Relaxed point defects in TeSZn2 (I-42d)

Each is one defect in a periodic cell, named by the atoms that it adds and removes. Nearby atoms may have rearranged, and its site needn't be the most stable one. Unless it was free, the lattice is the bulk crystal's, which may come from another functional.

One S vacancy (S11Te12Zn24, charge +2), loosely relaxed in r2SCAN:
47
Lattice="2.8754 -8.6262 -5.7332 2.8754 8.6262 -5.7332 8.6262 -2.8754 5.7332" pbc="T T T"
Te 5.666 -2.881 -8.641
Zn 7.55 -1.553 -7.626
Zn 3.919 1.558 -7.6
Zn 4.318 -4.593 -7.152
S 5.753 -5.773 -5.746
Te 8.541 -2.843 -5.693
Te 8.653 2.824 -5.744
Te 2.889 2.862 -5.692
Zn 4.551 -7.228 -4.36
Zn 12.689 -4.272 -4.37
Zn 10.264 -1.387 -4.401
Zn 6.916 -4.381 -4.285
Zn 4.55 4.361 -4.325
Zn 4.184 -1.839 -3.891
Zn 7.298 1.83 -3.85
S 5.848 -8.594 -2.956
S 11.387 -2.9 -2.964
Te 2.927 -5.755 -2.903
Te 8.635 -5.753 -2.882
S 5.769 -2.983 -2.768
Te 2.868 0.049 -2.845
Te 8.653 -0.043 -2.823
S 5.706 3 -2.776
Zn 10.079 -9.835 -1.462
Zn 7.255 -7.445 -1.451
Zn 9.998 -4.055 -1.443
Zn 1.421 -1.674 -1.432
Zn 7.165 -1.68 -1.384
Zn 4.354 1.663 -1.391
Zn 10.097 1.687 -1.402
Zn 4.28 -4.14 -1.339
Zn 7.199 4.162 -1.342
Te 11.493 -5.732 -0.068
S 8.657 -8.626 -0.02
S 2.878 -2.86 -0.003
S 8.608 -2.893 0.013
Te 5.799 0.022 0.003
S 8.628 2.88 -0.009
Zn 9.846 -7.173 1.404
Zn 7.429 -4.334 1.45
Zn 9.783 -1.458 1.422
Zn 4.167 -1.447 1.371
Zn 7.456 1.449 1.441
S 8.646 -5.773 2.864
Te 5.757 -2.885 2.865
S 8.64 -0.004 2.864
Te 8.628 -2.875 5.712

One S vacancy (S11Te12Zn24, charge -2), relaxed in r2SCAN:
47
Lattice="2.8754 -8.6262 -5.7332 2.8754 8.6262 -5.7332 8.6262 -2.8754 5.7332" pbc="T T T"
Te 5.763 -2.953 -8.727
Zn 6.651 -0.805 -7.285
Zn 4.765 0.746 -7.294
Zn 4.308 -4.446 -7.158
Te 8.453 -2.667 -5.852
Te 3.053 2.625 -5.825
S 5.752 -5.682 -5.721
Te 14.355 -2.873 -5.726
S 5.743 5.713 -5.737
Te 3.084 -2.662 -5.648
Te 8.443 2.685 -5.62
Zn 10.269 -1.428 -4.378
Zn 4.554 -7.131 -4.317
Zn 12.662 -4.373 -4.329
Zn 6.972 -4.194 -4.294
Zn 4.56 4.178 -4.343
Zn 4.998 -0.906 -4.228
Zn 6.574 0.936 -4.188
S 11.471 -2.892 -2.98
S 5.728 -8.608 -2.923
Te 2.872 -5.695 -2.919
Te 8.612 -5.704 -2.852
S 11.503 2.849 -2.861
Te 8.598 5.75 -2.87
S 5.767 -2.873 -2.776
Te 2.837 0.009 -2.795
Te 8.7 -0.043 -2.797
S 5.752 2.857 -2.803
Zn 10.069 -9.827 -1.456
Zn 7.112 -7.389 -1.443
Zn 4.357 -4.143 -1.407
Zn 10.137 -4.073 -1.43
Zn 1.424 -1.679 -1.417
Zn 7.248 -1.726 -1.391
Zn 10.168 1.553 -1.378
Zn 4.276 1.71 -1.406
Zn 7.094 4.149 -1.389
S 8.605 2.839 -0.053
S 8.655 -8.558 -0.044
Te 5.762 -0.001 0.003
S 8.627 -2.953 0.064
Zn 9.939 -7.083 1.362
Zn 7.323 -4.419 1.426
Zn 4.048 -1.428 1.412
Zn 9.875 -1.44 1.446
Zn 7.398 1.459 1.449
S 8.636 0.029 2.87

One S vacancy (S11Te12Zn24, charge +1, atomic moments summing to 0.4 μB), relaxed in r2SCAN:
47
Lattice="2.8754 -8.6262 -5.7332 2.8754 8.6262 -5.7332 8.6262 -2.8754 5.7332" pbc="T T T"
Te 5.704 -2.893 -8.674
Zn 7.056 -1.109 -7.346
Zn 4.425 1.061 -7.315
Zn 4.327 -4.565 -7.195
S 5.759 -5.743 -5.762
Te 8.483 -2.732 -5.77
Te 2.999 2.756 -5.782
Zn 4.56 -7.176 -4.35
Zn 12.668 -4.31 -4.351
Zn 10.282 -1.429 -4.38
Zn 4.54 4.312 -4.351
Zn 6.97 -4.326 -4.33
Zn 4.242 -1.767 -3.967
Zn 7.263 1.774 -3.914
S 5.754 -8.607 -2.922
Te 2.9 -5.749 -2.906
Te 8.638 -5.738 -2.893
S 11.451 -2.889 -2.939
S 11.507 2.854 -2.862
S 5.774 -2.959 -2.799
Te 8.651 -0.051 -2.821
Te 2.869 0.047 -2.842
S 5.714 2.97 -2.788
Zn 10.085 -9.832 -1.466
Zn 7.214 -7.452 -1.489
Zn 10.04 -4.046 -1.461
Zn 4.286 -4.133 -1.382
Zn 1.418 -1.673 -1.427
Zn 7.159 -1.678 -1.38
Zn 10.119 1.634 -1.386
Zn 4.352 1.666 -1.388
Zn 7.153 4.201 -1.359
Te 11.484 -5.759 -0.05
S 8.631 -8.628 -0.04
Te 5.784 -5.789 -0.019
S 2.874 -2.873 -0.011
S 8.628 -2.883 0.007
Te 5.766 0.003 0.023
S 8.608 2.875 -0.043
Zn 9.808 -7.204 1.418
Zn 7.437 -4.319 1.445
Zn 4.087 -1.444 1.419
Zn 9.853 -1.419 1.383
Zn 7.445 1.449 1.425
S 8.65 -0.009 2.836
Te 5.753 -2.868 2.856
Te 8.623 -2.871 5.72

One S vacancy (S11Te12Zn24, charge -1, atomic moments summing to 0.6 μB), relaxed in r2SCAN:
47
Lattice="2.8754 -8.6262 -5.7332 2.8754 8.6262 -5.7332 8.6262 -2.8754 5.7332" pbc="T T T"
Te 5.749 -2.892 -8.674
S 8.576 0.015 -8.611
Zn 4.308 -4.476 -7.16
Zn 6.754 -0.865 -7.178
Zn 4.722 0.825 -7.19
Te 8.5 -2.71 -5.823
Te 3.018 2.69 -5.813
S 5.761 -5.698 -5.727
S 5.743 5.727 -5.744
Te 3.048 -2.725 -5.645
Te 8.458 2.729 -5.644
Zn 4.567 -7.15 -4.326
Zn 12.675 -4.344 -4.35
Zn 6.981 -4.224 -4.297
Zn 10.303 -1.443 -4.346
Zn 4.914 -1.003 -4.32
Zn 6.608 1.021 -4.284
Zn 4.547 4.237 -4.327
Te 2.886 -5.743 -2.893
S 11.523 -2.893 -2.912
S 11.505 2.851 -2.868
Te 8.597 5.755 -2.869
Te 8.617 -5.71 -2.844
S 5.762 -2.838 -2.834
Te 2.882 0.012 -2.838
Te 8.64 -0.046 -2.842
S 5.734 2.84 -2.847
Zn 10.072 -9.823 -1.46
Zn 7.121 -7.389 -1.434
Zn 4.349 -4.108 -1.432
Zn 10.129 -4.088 -1.414
Zn 1.436 -1.679 -1.436
Zn 7.226 -1.724 -1.386
Zn 10.122 1.581 -1.419
Zn 4.293 1.699 -1.4
Zn 7.114 4.118 -1.424
S 8.649 -8.577 -0.035
Te 5.752 -0.008 0.025
S 8.604 2.845 -0.049
S 8.621 -2.947 0.051
Zn 9.903 -7.134 1.394
Zn 7.334 -4.392 1.438
Zn 4.029 -1.43 1.436
Zn 9.866 -1.442 1.431
Zn 7.403 1.456 1.451
S 8.645 0.022 2.862
Te 8.628 -2.864 5.714

One Te vacancy (S12Te11Zn24, charge +2), loosely relaxed in r2SCAN:
47
Lattice="2.8754 -8.6262 -5.7332 2.8754 8.6262 -5.7332 8.6262 -2.8754 5.7332" pbc="T T T"
Te 5.791 -2.824 -8.656
Te 5.72 2.811 -8.637
Zn 4.309 -4.483 -7.168
Zn 7.17 -1.162 -7.135
Zn 4.308 1.163 -7.136
S 5.768 -5.719 -5.773
Te 8.621 -2.862 -5.759
Te 2.88 -2.842 -5.729
S 5.737 0.001 -5.705
S 11.501 -0.004 -5.721
Te 8.644 2.862 -5.706
S 5.787 5.702 -5.716
Zn 6.966 -4.263 -4.309
Zn 4.522 -1.412 -4.266
Zn 10.258 -1.447 -4.311
Zn 6.956 1.435 -4.287
Zn 4.543 4.251 -4.325
Zn 4.882 -6.89 -4.032
Zn 12.391 -4.604 -4.047
S 5.774 -8.65 -2.872
Te 8.619 -5.739 -2.883
S 5.731 -2.877 -2.869
S 11.49 -2.869 -2.882
Te 8.623 -0.007 -2.874
S 11.509 2.843 -2.862
S 5.743 2.866 -2.862
Te 2.804 0.04 -2.818
Te 8.688 5.714 -2.827
Zn 9.8 -9.533 -1.712
Zn 1.744 -1.993 -1.697
Zn 7.189 -1.684 -1.459
Zn 7.187 -7.397 -1.414
Zn 4.355 -4.141 -1.446
Zn 10.045 -4.074 -1.429
Zn 10.076 1.613 -1.437
Zn 4.35 1.662 -1.413
Zn 7.148 4.085 -1.434
S 8.615 -2.883 -0.019
Te 5.766 -0.021 -0.009
Te 11.501 -0.032 -0.003
S 8.613 2.856 -0.048
Zn 9.857 -7.179 1.39
Zn 7.465 -4.315 1.412
Zn 4.138 -1.456 1.427
Zn 9.796 -1.453 1.396
Zn 7.394 1.43 1.4
S 8.648 0.019 2.858

One Te vacancy (S12Te11Zn24, charge -2), relaxed in r2SCAN:
47
Lattice="2.8754 -8.6262 -5.7332 2.8754 8.6262 -5.7332 8.6262 -2.8754 5.7332" pbc="T T T"
Te 5.708 -2.671 -8.809
S 8.689 -0.023 -8.554
Zn 4.312 -4.461 -7.375
Zn 7.208 -1.219 -7.203
Zn 4.33 1.196 -7.236
Zn 12.681 -2.136 -6.157
S 5.735 -5.67 -5.88
Te 8.638 -2.908 -5.759
S 5.729 -0.035 -5.752
Te 2.919 2.886 -5.806
S 11.515 -0.076 -5.658
Zn 4.512 -7.516 -4.701
Zn 12.74 -3.985 -4.646
Zn 6.937 -4.36 -4.357
Zn 6.926 1.45 -4.36
Zn 4.524 4.396 -4.363
Zn 4.476 -1.454 -4.309
Zn 10.24 -1.436 -4.223
Te 2.969 -5.924 -3.057
Te 8.622 -5.787 -2.903
S 5.726 -2.904 -2.903
Te 2.809 0.004 -2.877
Te 8.545 0.013 -2.857
S 5.733 2.92 -2.941
S 11.432 -2.893 -2.809
Zn 4.272 -4.154 -1.517
Zn 4.282 1.71 -1.535
Zn 10.109 1.714 -1.522
Zn 7.236 4.063 -1.522
Zn 7.262 -7.502 -1.416
Zn 10.007 -4.096 -1.415
Zn 7.108 -1.67 -1.417
Zn 1.794 -0.743 -0.487
S 8.628 2.848 -0.063
Te 5.767 -5.767 -0.035
Te 11.484 -5.788 -0.031
S 8.582 -2.866 -0.008
S 2.927 -2.843 -0.021
Te 5.698 0.038 -0.005
Zn 9.829 -1.366 1.404
Zn 7.502 1.396 1.407
Zn 9.811 -7.22 1.489
Zn 7.466 -4.387 1.458
Zn 4.156 -1.49 1.517
S 8.641 -0.014 2.828
S 8.686 -5.741 2.863
Te 5.891 -2.866 2.92

One Te vacancy (S12Te11Zn24, charge +1, atomic moments summing to 0.4 μB), relaxed in r2SCAN:
47
Lattice="2.8754 -8.6262 -5.7332 2.8754 8.6262 -5.7332 8.6262 -2.8754 5.7332" pbc="T T T"
Te 5.73 -2.804 -8.686
S 8.635 -0.029 -8.602
Te 5.724 2.818 -8.626
Zn 4.317 -4.475 -7.204
Zn 7.143 -1.214 -7.164
Zn 4.282 1.152 -7.15
S 5.752 -5.728 -5.766
Te 8.624 -2.869 -5.755
S 5.727 -0.015 -5.711
S 11.496 -0.006 -5.714
Te 8.627 2.859 -5.716
S 5.751 5.711 -5.699
Zn 12.811 -4.172 -4.524
Zn 6.963 -4.276 -4.306
Zn 10.287 -1.466 -4.286
Zn 4.511 -1.428 -4.261
Zn 6.945 1.419 -4.288
Zn 4.512 4.276 -4.266
Zn 4.812 -6.954 -4.081
Te 8.615 -5.751 -2.887
S 5.724 -2.888 -2.857
S 11.541 -2.898 -2.923
Te 8.624 -0.015 -2.872
S 11.491 2.845 -2.85
S 5.739 2.853 -2.853
Te 2.791 0.016 -2.8
Te 8.662 5.699 -2.828
Zn 9.901 -9.703 -1.548
Zn 10.086 -4.072 -1.485
Zn 1.582 -1.886 -1.549
Zn 7.193 -7.41 -1.426
Zn 4.314 -4.124 -1.435
Zn 7.186 -1.687 -1.45
Zn 10.042 1.638 -1.408
Zn 4.329 1.65 -1.411
Zn 7.169 4.037 -1.401
Te 11.503 -5.727 -0.006
S 8.627 -2.9 -0.029
Te 5.759 -0.022 0.007
Te 11.493 -0.032 0.011
S 8.634 2.867 0.003
Zn 9.853 -7.176 1.405
Zn 7.452 -4.318 1.415
Zn 4.124 -1.461 1.438
Zn 9.786 -1.456 1.411
Zn 7.425 1.433 1.429
S 8.628 -0.021 2.901

One Te vacancy (S12Te11Zn24, charge -1, atomic moments summing to 0.6 μB), relaxed in r2SCAN:
47
Lattice="2.8754 -8.6262 -5.7332 2.8754 8.6262 -5.7332 8.6262 -2.8754 5.7332" pbc="T T T"
Te 5.7 -2.71 -8.767
Zn 4.275 -4.5 -7.342
Zn 7.185 -1.209 -7.189
Zn 4.329 1.203 -7.235
Zn 12.829 -2.059 -6.248
S 5.707 -5.727 -5.855
Te 8.602 -2.914 -5.761
Te 2.911 2.88 -5.799
S 11.537 -0.104 -5.682
S 5.708 -0.027 -5.739
Zn 4.48 -7.466 -4.652
Zn 12.748 -4.053 -4.586
Zn 6.926 1.451 -4.356
Zn 4.523 4.384 -4.352
Zn 6.91 -4.372 -4.338
Zn 4.468 -1.46 -4.294
Zn 10.202 -1.418 -4.26
Te 2.953 -5.894 -3.03
S 5.776 -8.653 -2.873
Te 8.627 -5.779 -2.912
S 5.726 -2.897 -2.895
S 11.471 -2.871 -2.893
Te 2.783 0.01 -2.85
Te 8.551 0.022 -2.855
S 5.732 2.915 -2.928
Zn 4.274 -4.128 -1.508
Zn 10.049 -4.099 -1.452
Zn 4.292 1.695 -1.525
Zn 10.116 1.715 -1.528
Zn 7.212 4.076 -1.509
Zn 7.257 -7.491 -1.449
Zn 7.139 -1.688 -1.421
Zn 1.678 -0.81 -0.558
S 8.652 2.887 -0.063
Te 5.767 -5.765 -0.045
Te 11.486 -5.78 -0.032
S 8.617 -2.884 -0.026
S 2.926 -2.806 0.024
Te 5.74 0.037 -0.011
Zn 7.492 -4.402 1.441
Zn 9.805 -1.366 1.406
Zn 7.509 1.416 1.416
Zn 9.816 -7.214 1.475
Zn 4.203 -1.462 1.524
S 8.609 -0.03 2.842
S 8.705 -5.739 2.869
Te 5.919 -2.884 2.949

One Zn vacancy (S12Te12Zn23, charge -2), loosely relaxed in r2SCAN:
47
Lattice="2.8754 -8.6262 -5.7332 2.8754 8.6262 -5.7332 8.6262 -2.8754 5.7332" pbc="T T T"
Te 5.745 -2.847 -8.615
S 8.624 -0.006 -8.562
Zn 4.375 1.276 -7.256
Zn 4.367 -4.553 -7.164
Zn 7.252 -1.191 -7.177
S 5.731 -5.76 -5.785
Te 8.62 -2.902 -5.7
S 5.748 0.004 -5.746
Te 2.882 2.866 -5.743
Te 2.979 -8.53 -5.614
Zn 6.886 -4.392 -4.353
Zn 12.756 -4.254 -4.399
Zn 4.539 -1.438 -4.318
Zn 10.313 -1.444 -4.314
Zn 6.968 1.452 -4.338
Zn 4.536 4.342 -4.31
Te 2.972 -5.816 -2.986
Te 8.605 -5.764 -2.87
S 5.735 -2.895 -2.88
S 11.502 -2.881 -2.873
Te 2.869 -0.001 -2.868
Te 8.617 -0.002 -2.875
S 5.761 2.883 -2.893
S 11.485 2.886 -2.855
Zn 4.211 -4.125 -1.495
Zn 10.069 -4.095 -1.45
Zn 10.121 -9.907 -1.37
Zn 7.179 -7.514 -1.447
Zn 7.149 -1.674 -1.445
Zn 1.344 -1.6 -1.364
Zn 4.28 1.74 -1.43
Zn 10.061 1.672 -1.43
Zn 7.187 4.1 -1.442
S 8.652 -8.631 0.019
Te 11.489 -5.756 0.004
Te 5.761 -5.745 -0.031
S 2.859 -2.861 -0.012
S 8.616 -2.878 -0.017
Te 5.728 0.006 -0.006
S 8.612 2.869 -0.008
Zn 7.403 -4.324 1.431
Zn 9.828 -1.439 1.441
Zn 7.405 1.424 1.435
Zn 9.87 -7.23 1.528
Zn 4.009 -1.398 1.481
Te 5.754 -2.861 2.858
S 8.622 -0.003 2.868

One Zn vacancy (S12Te12Zn23, charge -1, atomic moments summing to 0.6 μB), relaxed in r2SCAN:
47
Lattice="2.8754 -8.6262 -5.7332 2.8754 8.6262 -5.7332 8.6262 -2.8754 5.7332" pbc="T T T"
Te 5.761 2.714 -8.724
Te 5.751 -2.83 -8.632
S 8.609 -0.009 -8.577
Zn 4.377 -4.535 -7.181
Zn 7.262 -1.208 -7.176
Zn 4.325 1.153 -7.196
S 5.701 -5.757 -5.778
Te 2.913 2.868 -5.762
Te 8.623 -2.911 -5.7
S 5.751 -0.023 -5.725
S 11.5 0.008 -5.715
Te 2.954 -8.414 -5.561
Zn 6.888 -4.4 -4.366
Zn 12.747 -4.248 -4.384
Zn 4.521 -1.456 -4.306
Zn 10.295 -1.446 -4.31
Zn 6.951 1.441 -4.308
Zn 4.548 4.343 -4.301
Te 8.592 -5.775 -2.882
S 5.731 -2.908 -2.888
S 11.476 -2.903 -2.871
Te 2.867 0.026 -2.872
Te 8.622 -0.001 -2.866
S 5.756 2.89 -2.882
Zn 7.163 -7.508 -1.466
Zn 4.293 -4.163 -1.499
Zn 10.032 -4.117 -1.459
Zn 10.104 -9.822 -1.398
Zn 7.144 -1.676 -1.447
Zn 10.066 1.674 -1.435
Zn 4.279 1.757 -1.411
Zn 7.193 4.103 -1.444
Zn 1.424 -1.572 -1.346
Te 5.761 -5.769 -0.012
Te 11.485 -5.757 -0.004
S 2.885 -2.883 -0.03
S 8.613 -2.879 -0.023
Te 5.73 0.01 -0.014
S 8.633 2.885 -0.013
Zn 7.419 -4.318 1.431
Zn 9.827 -1.439 1.416
Zn 7.414 1.436 1.423
Zn 9.849 -7.207 1.479
Zn 4.038 -1.393 1.479
S 8.645 0.015 2.844
S 8.651 -5.713 2.912
Te 5.788 -2.856 2.873

One interstitial S atom (S13Te12Zn24, charge -2), loosely relaxed in r2SCAN:
49
Lattice="2.8754 -8.6262 -5.7332 2.8754 8.6262 -5.7332 8.6262 -2.8754 5.7332" pbc="T T T"
Te 5.728 -0.275 -11.234
Te 5.771 2.854 -8.593
Te 6.282 -2.852 -8.192
Zn 4.103 -4.68 -7.364
Zn 7.509 -1.018 -7.01
Zn 4.313 1.316 -7.014
S 5.708 -5.766 -5.782
Te 2.911 -2.916 -5.742
S 5.808 0.017 -5.719
S 11.545 -0.045 -5.691
Te 8.793 -2.859 -5.634
Zn 4.534 -7.215 -4.367
Zn 6.94 -4.317 -4.378
Zn 4.488 4.432 -4.356
Zn 4.589 -1.466 -4.332
Zn 6.997 1.421 -4.29
Zn 10.464 -1.529 -4.204
Zn 12.946 -4.54 -3.782
S 5.608 2.805 -3.056
S 5.876 -8.513 -2.89
Te 8.619 -5.698 -2.938
S 5.777 -2.889 -2.894
Te 2.889 -0.075 -2.934
Te 8.673 -0.066 -2.929
S 11.621 -2.872 -2.701
Zn 6.94 4.192 -1.812
Zn 4.347 -4.097 -1.472
Zn 1.42 -1.671 -1.452
Zn 7.205 -1.663 -1.463
Zn 4.225 1.67 -1.517
Zn 9.959 1.733 -1.519
Zn 7.339 -7.402 -1.446
Zn 10.096 -4.125 -1.448
Zn 9.938 -10.237 -1.198
S 8.463 3.142 -0.583
S 2.928 -2.853 -0.069
S 8.623 -2.908 -0.055
Te 5.79 0.092 -0.1
Te 5.794 -5.783 -0.028
Te 11.397 0.085 0.03
Zn 7.383 1.831 1.016
Zn 4.1 -1.308 1.323
Zn 9.882 -7.189 1.434
Zn 7.415 -4.296 1.411
Zn 9.759 -1.492 1.465
S 9.332 1.985 2.05
Te 5.665 -2.823 2.697
S 8.635 -5.75 2.813
S 8.589 -0.674 3.216

One interstitial S atom (S13Te12Zn24, charge -1, atomic moments summing to 0.6 μB), loosely relaxed in r2SCAN:
49
Lattice="2.8754 -8.6262 -5.7332 2.8754 8.6262 -5.7332 8.6262 -2.8754 5.7332" pbc="T T T"
Te 6.439 -3.029 -8.206
Zn 4.07 -4.675 -7.236
Zn 7.392 -0.956 -7.106
Zn 4.287 1.283 -7.106
S 5.688 -5.784 -5.783
S 5.755 0.014 -5.754
Te 2.874 -2.884 -5.72
Te 8.73 -2.816 -5.687
S 11.542 -0.035 -5.716
Te 2.884 8.4 -5.553
Zn 6.976 -4.334 -4.401
Zn 12.395 -4.339 -4.374
Zn 4.612 4.313 -4.427
Zn 4.541 -7.191 -4.314
Zn 4.571 -1.458 -4.32
Zn 7.01 1.388 -4.335
Zn 10.359 -1.415 -4.237
S 12.609 -6.401 -3.538
S 5.691 2.749 -3.023
S 5.883 -8.522 -2.906
Te 2.882 -5.753 -2.868
Te 8.68 -5.735 -2.94
S 5.801 -2.895 -2.919
Te 2.874 -0.044 -2.888
Te 8.646 -0.015 -2.882
S 11.514 -2.835 -2.804
Zn 6.967 4.136 -1.701
Zn 4.379 -4.097 -1.494
Zn 4.283 1.657 -1.473
Zn 9.982 1.754 -1.454
Zn 7.332 -7.384 -1.45
Zn 10.069 -4.095 -1.446
Zn 1.438 -1.707 -1.448
Zn 7.189 -1.665 -1.448
Zn 9.975 -10.161 -1.257
S 8.39 3.009 -0.362
S 2.961 -2.876 -0.082
Te 5.797 -5.782 -0.041
S 8.622 -2.897 -0.031
Te 5.815 0.068 -0.024
Te 11.421 0.05 0.011
Zn 4.132 -1.372 1.349
Zn 9.846 -7.188 1.438
Zn 7.415 -4.311 1.412
Zn 9.789 -1.483 1.47
Zn 7.611 1.459 1.454
S 8.618 -5.755 2.842
Te 5.679 -2.898 2.773
S 8.425 -0.409 3.007

One interstitial Te atom (S12Te13Zn24, charge -2), loosely relaxed in r2SCAN:
49
Lattice="2.8754 -8.6262 -5.7332 2.8754 8.6262 -5.7332 8.6262 -2.8754 5.7332" pbc="T T T"
Te 5.728 -0.24 -11.24
Te 5.792 -2.958 -8.471
Zn 4.698 0.982 -7.382
Zn 7.233 -1.225 -7.205
Zn 4.359 -4.554 -6.847
Te 3.369 2.716 -6.172
Te 8.615 -2.763 -5.664
S 5.878 -0.073 -5.701
S 5.995 -5.735 -5.627
Te 2.876 -2.812 -5.603
S 11.395 0.061 -5.55
Zn 4.667 -7.249 -4.471
Zn 4.472 4.307 -4.451
Zn 6.983 1.46 -4.3
Zn 12.607 -4.573 -4.243
Zn 7.056 -4.271 -4.18
Zn 4.566 -1.374 -4.216
Zn 10.28 -1.437 -4.143
Te 3.063 -5.772 -3.055
Te 2.822 0.08 -2.954
S 5.741 2.976 -2.982
S 5.791 -8.608 -2.857
S 11.567 -2.951 -2.862
Te 8.65 -5.794 -2.805
S 5.762 -2.858 -2.834
Te 8.611 0.056 -2.795
S 11.419 2.873 -2.772
Zn 7.009 4.497 -1.739
Zn 4.258 1.803 -1.614
Zn 4.303 -4.093 -1.452
Zn 10.139 -4.138 -1.451
Zn 1.387 -1.596 -1.468
Zn 7.165 -7.423 -1.377
Zn 7.19 -1.631 -1.412
Zn 9.894 1.694 -1.106
Zn 9.973 -9.904 -0.991
S 8.321 3.39 -0.289
Te 5.595 0.061 -0.202
S 8.614 -2.977 -0.115
S 2.881 -2.823 -0.068
Te 5.765 -5.695 0.031
Zn 10.155 -1.553 0.906
Zn 7.069 1.82 0.966
Zn 4.07 -1.349 1.343
Te 9.284 0.771 1.256
Zn 7.45 -4.277 1.507
Zn 9.807 -7.139 1.554
Te 5.839 -2.611 2.774
S 8.929 -0.504 3.863

One interstitial Te atom (S12Te13Zn24, charge -1, atomic moments summing to 0.6 μB), loosely relaxed in r2SCAN:
49
Lattice="2.8754 -8.6262 -5.7332 2.8754 8.6262 -5.7332 8.6262 -2.8754 5.7332" pbc="T T T"
Te 5.753 -0.187 -11.282
Te 5.777 -2.924 -8.489
Zn 4.626 1.09 -7.382
Zn 7.229 -1.215 -7.186
Zn 4.424 -4.47 -6.783
Te 3.271 2.807 -6.094
Te 8.655 -2.798 -5.691
S 5.837 -0.019 -5.729
S 5.999 -5.735 -5.614
Te 2.873 -2.781 -5.616
S 11.402 0.069 -5.581
Zn 4.66 -7.216 -4.42
Zn 4.508 4.347 -4.392
Zn 6.978 1.478 -4.31
Zn 12.656 -4.481 -4.245
Zn 7.064 -4.256 -4.183
Zn 10.276 -1.415 -4.173
Zn 4.566 -1.345 -4.233
Te 3.03 -5.729 -3.036
Te 2.812 0.088 -2.958
S 5.759 2.975 -2.958
S 5.784 -8.607 -2.856
S 11.567 -2.906 -2.878
S 5.752 -2.849 -2.865
Te 8.651 -5.794 -2.829
Te 8.599 0.051 -2.803
S 11.434 2.879 -2.801
Zn 7.123 4.393 -1.681
Zn 4.25 1.806 -1.615
Zn 4.309 -4.071 -1.452
Zn 10.157 -4.146 -1.503
Zn 1.4 -1.614 -1.479
Zn 7.163 -7.413 -1.391
Zn 7.185 -1.658 -1.439
Zn 9.954 1.63 -1.171
Zn 9.921 -9.922 -1.059
S 8.606 -3.015 -0.171
Te 5.575 0.025 -0.235
S 8.461 3.23 -0.24
S 2.878 -2.824 -0.056
Te 5.758 -5.699 0.014
Zn 10.118 -1.632 0.874
Zn 7.019 1.757 0.956
Zn 4.065 -1.353 1.359
Zn 9.809 -7.123 1.516
Zn 7.462 -4.301 1.463
Te 9.122 0.579 1.529
Te 5.85 -2.655 2.76
S 8.965 -0.462 3.942

One interstitial Zn atom (S12Te12Zn25, charge +2), relaxed in r2SCAN:
49
Lattice="2.8754 -8.6262 -5.7332 2.8754 8.6262 -5.7332 8.6262 -2.8754 5.7332" pbc="T T T"
Te 5.824 -2.856 -8.551
Zn 4.462 1.097 -7.295
Zn 4.328 -4.558 -7.049
Zn 7.348 -1.064 -7.047
Te 2.938 2.885 -5.809
S 5.778 -5.766 -5.714
Te 2.885 -2.858 -5.745
Te 8.649 -2.882 -5.716
S 5.768 0.005 -5.723
Zn 4.552 -7.169 -4.277
Zn 6.934 -4.295 -4.291
Zn 12.75 -4.19 -4.315
Zn 4.554 -1.45 -4.31
Zn 10.313 -1.398 -4.311
Zn 6.977 1.476 -4.312
Zn 4.652 4.329 -4.331
S 5.782 -8.61 -2.877
Te 2.889 -5.714 -2.874
Te 8.597 -5.709 -2.855
S 5.75 -2.862 -2.875
S 11.503 -2.855 -2.87
Te 2.907 0.015 -2.885
Te 8.619 0.004 -2.889
S 5.753 2.873 -2.87
Zn 10.09 1.695 -1.599
Zn 10.084 -4.081 -1.453
Zn 1.466 -1.655 -1.466
Zn 7.195 -1.675 -1.459
Zn 7.139 4.18 -1.542
Zn 9.995 -9.88 -1.357
Zn 7.193 -7.395 -1.434
Zn 4.335 -4.059 -1.439
Zn 4.31 1.685 -1.439
S 8.631 -2.884 -0.052
Te 5.723 -0.023 -0.055
S 8.628 -8.597 -0.007
Te 5.755 -5.734 -0.014
S 2.894 -2.845 -0.025
Te 0.055 0.028 -0.031
S 8.676 2.869 0.022
Zn 9.851 -7.176 1.413
Zn 7.44 -4.316 1.383
Zn 9.851 -1.554 1.395
Zn 4.091 -1.429 1.425
Zn 9.981 1.44 1.437
Zn 7.198 1.459 1.399
S 8.666 -5.71 2.82
Te 5.793 -2.858 2.831
S 8.661 0.014 2.811

One interstitial Zn atom (S12Te12Zn25, charge +1, atomic moments summing to 0.6 μB), relaxed in r2SCAN:
49
Lattice="2.8754 -8.6262 -5.7332 2.8754 8.6262 -5.7332 8.6262 -2.8754 5.7332" pbc="T T T"
Te 5.832 -2.82 -8.514
Zn 4.459 1.123 -7.271
Zn 4.306 -4.562 -7.081
Zn 7.351 -1.095 -7.076
Te 2.945 2.839 -5.836
S 5.786 -5.755 -5.733
Te 2.884 -2.855 -5.731
Te 8.671 -2.872 -5.718
S 5.792 0.003 -5.731
Zn 4.575 -7.176 -4.307
Zn 6.963 -4.295 -4.302
Zn 12.726 -4.257 -4.318
Zn 4.573 -1.44 -4.313
Zn 10.319 -1.415 -4.286
Zn 6.974 1.482 -4.316
Zn 4.58 4.346 -4.345
S 5.802 -8.596 -2.882
Te 2.908 -5.726 -2.903
Te 8.629 -5.719 -2.865
S 5.762 -2.87 -2.874
S 11.526 -2.873 -2.869
Te 2.904 0.012 -2.889
Te 8.615 0.01 -2.884
S 5.728 2.894 -2.914
Zn 7.141 4.173 -1.566
Zn 1.459 -1.661 -1.468
Zn 4.325 1.695 -1.463
Zn 10.056 1.704 -1.54
Zn 7.217 -7.397 -1.434
Zn 4.33 -4.074 -1.446
Zn 10.087 -4.073 -1.447
Zn 7.196 -1.669 -1.449
Zn 10.019 -9.894 -1.337
S 8.584 2.959 -0.09
S 8.622 -8.609 0.014
Te 5.771 -5.732 -0.016
S 2.891 -2.851 -0.03
S 8.635 -2.878 -0.033
Te 0.05 -0.018 0.007
Te 5.743 0.007 -0.047
Zn 9.845 -7.177 1.42
Zn 7.428 -4.297 1.41
Zn 9.841 -1.503 1.418
Zn 4.099 -1.42 1.409
Zn 9.944 1.444 1.426
Zn 7.3 1.453 1.405
S 8.649 -5.725 2.835
Te 5.779 -2.832 2.827
S 8.594 -0.062 2.923
